Relaxed structures from a DFT study of interstitial Ru in Al2O3 (R-3c)

They can include metastable forms, forms that only their symmetry keeps from distorting, and reference structures, such as a clean host or a free molecule. Many lattices were held, and may come from another functional. Learned potentials proposed many of the starting structures, and made any amorphous part.

A supercell with the defect (76 Al, 114 O and 1 Ru atoms, charge -2), relaxed in r2SCAN:
191
Lattice="4.7596 10.9917 -4.3321 7.1393 -9.6178 -4.3321 -11.8989 -1.374 -4.3321" pbc="T T T"
Al -0.004 -0.009 -11.054
Al -2.379 1.375 -10.551
Al 2.371 1.368 -10.593
Al -0.024 -2.74 -10.538
O 1.645 2.858 -9.752
O -3.109 -5.392 -9.745
O -0.916 -4.148 -9.74
O -3.11 -2.876 -9.726
O 1.646 -2.868 -9.731
O -0.736 -1.255 -9.711
O 4.021 -1.259 -9.749
O -3.296 0 -9.724
O 1.46 0.01 -9.738
O 6.189 -0.004 -9.737
O -0.73 1.268 -9.728
O 4.02 1.264 -9.748
O -3.104 2.882 -9.736
O -0.915 4.144 -9.749
O -3.105 5.389 -9.75
O 8.599 1.302 -9.475
Al -4.753 -5.488 -8.908
Al -0.004 -5.505 -8.905
Al 2.381 -1.369 -8.895
Al 7.15 -1.364 -8.903
Al 4.755 2.74 -8.909
Al -4.763 2.75 -8.928
Al -0.007 2.757 -8.916
Al -2.38 6.864 -8.905
Al -2.39 -1.399 -8.79
Al -4.781 -8.222 -8.432
Al -2.373 -4.126 -8.416
Al 2.371 -4.107 -8.414
Al -4.756 0.003 -8.432
Al -0.001 -0.007 -8.406
Al 4.762 -0.001 -8.422
Al 9.553 0 -8.448
Al -2.394 4.141 -8.431
Al 2.38 4.091 -8.424
Al -4.751 8.232 -8.395
O -4.051 1.547 -7.656
O -3.844 -9.624 -7.578
O -1.666 -8.356 -7.582
O -4.03 -6.755 -7.576
O 0.71 -6.75 -7.58
O -6.208 -5.486 -7.572
O -1.466 -5.512 -7.581
O 3.285 -5.461 -7.573
O -4.021 -4.235 -7.567
O 0.728 -4.246 -7.591
O 5.491 -4.156 -7.603
O -1.633 -2.682 -7.614
O -6.382 -2.64 -7.585
O 3.117 -2.628 -7.584
O 7.878 -2.644 -7.586
O -3.869 -1.367 -7.616
O 0.956 -1.384 -7.616
O 5.685 -1.364 -7.581
O -6.402 -0.103 -7.582
O 3.119 -0.108 -7.581
O 7.882 -0.149 -7.552
O 0.729 1.495 -7.599
O 5.502 1.484 -7.59
O 3.308 2.721 -7.593
O -6.226 2.751 -7.582
O -1.465 2.775 -7.624
O -4.048 4.045 -7.599
O 0.723 4.017 -7.597
O 5.481 4.004 -7.583
O 3.107 5.535 -7.565
O -6.407 5.564 -7.559
O -1.652 5.615 -7.586
O -3.836 6.865 -7.575
O 0.926 6.861 -7.591
O -1.682 8.125 -7.586
O -4.03 9.728 -7.574
O -6.416 -8.332 -7.529
O 10.438 -1.408 -7.517
O -1.64 -0.121 -7.547
O 10.246 1.496 -7.536
O 8.042 2.807 -7.502
O -6.364 8.104 -7.497
Al -2.402 1.392 -6.863
Al -0.009 -2.76 -6.801
Al -4.705 -2.709 -6.754
Al -7.133 -6.859 -6.73
Al -2.387 -6.873 -6.74
Al 2.371 -6.851 -6.735
Al 9.517 -2.76 -6.717
Al 4.758 -2.72 -6.739
Al -7.146 1.377 -6.738
Al 2.363 1.357 -6.74
Al 7.158 1.365 -6.742
Al -4.762 5.503 -6.725
Al -0.001 5.503 -6.741
Al 4.768 5.479 -6.739
Al -2.383 9.629 -6.736
Al -4.755 -5.483 -6.264
Al -0.005 -5.509 -6.261
Al 4.785 -5.481 -6.263
Al -7.122 -1.369 -6.269
Al 7.162 -1.369 -6.253
Al -9.545 2.73 -6.266
Al 4.764 2.733 -6.267
Al -4.785 2.771 -6.285
Al 0.006 2.759 -6.279
Al -2.378 6.89 -6.26
Al 7.139 6.855 -6.262
Al 2.385 -9.617 -6.226
Al 2.355 -1.371 -6.234
Al 2.411 6.805 -6.239
Al -2.283 -1.215 -5.862
O -3.335 0.312 -5.624
O -0.51 -1.572 -5.534
O -0.965 1.413 -5.519
O 1.673 2.661 -5.474
O -3.133 2.775 -5.476
O 1.662 8.336 -5.456
O 1.63 -8.119 -5.413
O -0.929 -6.886 -5.419
O 3.817 -6.835 -5.396
O -3.108 -5.614 -5.417
O 1.643 -5.612 -5.412
O 6.413 -5.561 -5.407
O -0.717 -4.057 -5.422
O -5.482 -4.006 -5.41
O 4.062 -4.008 -5.414
O -8.032 -2.759 -5.421
O 1.536 -2.811 -5.427
O -3.283 -2.729 -5.387
O 6.232 -2.732 -5.41
O -10.186 -1.527 -5.383
O -5.498 -1.481 -5.421
O 4.039 -1.485 -5.415
O -7.882 0.106 -5.424
O 1.656 0.121 -5.414
O 6.409 0.115 -5.431
O -10.445 1.369 -5.404
O -5.733 1.41 -5.428
O 3.863 1.362 -5.421
O -7.895 2.638 -5.413
O 6.399 2.634 -5.421
O -5.494 4.238 -5.415
O 4.036 4.209 -5.414
O -0.723 4.264 -5.442
O -3.308 5.535 -5.42
O 1.462 5.484 -5.41
O 6.221 5.481 -5.426
O 4.045 6.702 -5.386
O -0.72 6.776 -5.43
O 6.445 8.319 -5.377
O 6.359 -8.019 -5.311
O 3.946 9.481 -5.181
Al -2.358 -4.157 -4.576
Al 2.421 -4.147 -4.578
Al -9.53 0.004 -4.572
Al -4.819 0.034 -4.574
Al 4.787 -0.013 -4.577
Al 2.377 4.099 -4.57
Al -2.371 4.215 -4.574
Al 4.71 -8.208 -4.483
Al 4.805 8.139 -4.476
Al -0.116 0.11 -4.377
Al -2.464 1.541 -4.32
Al 0.067 -2.771 -4.156
Al 2.364 -6.866 -4.088
Al -4.807 -2.771 -4.111
Al 4.789 -2.748 -4.098
O -1.969 -0.723 -4.12
Al -7.166 1.388 -4.094
Al 2.448 1.359 -4.134
Al 0.013 5.495 -4.083
Al 4.743 5.457 -4.086
O -6.269 0.018 -3.254
O 3.351 -0.022 -3.255
O -4.126 1.301 -3.292
O 0.919 1.353 -3.303
O 3.143 2.868 -3.271
O -1.65 3.03 -3.3
O 0.923 4.113 -3.253
O 3.117 -5.387 -3.246
O 0.946 -4.147 -3.248
O -1.575 -3.038 -3.239
O 3.155 -2.886 -3.241
O 0.826 -1.362 -3.227
O -4.203 -1.31 -3.215
O 3.1 5.373 -3.245
Al -2.486 -1.614 -2.645
Ru -1.754 0.506 -2.517
Al -0.006 2.645 -2.459
Al 2.474 -1.412 -2.414
Al 0.119 -0.359 -1.827
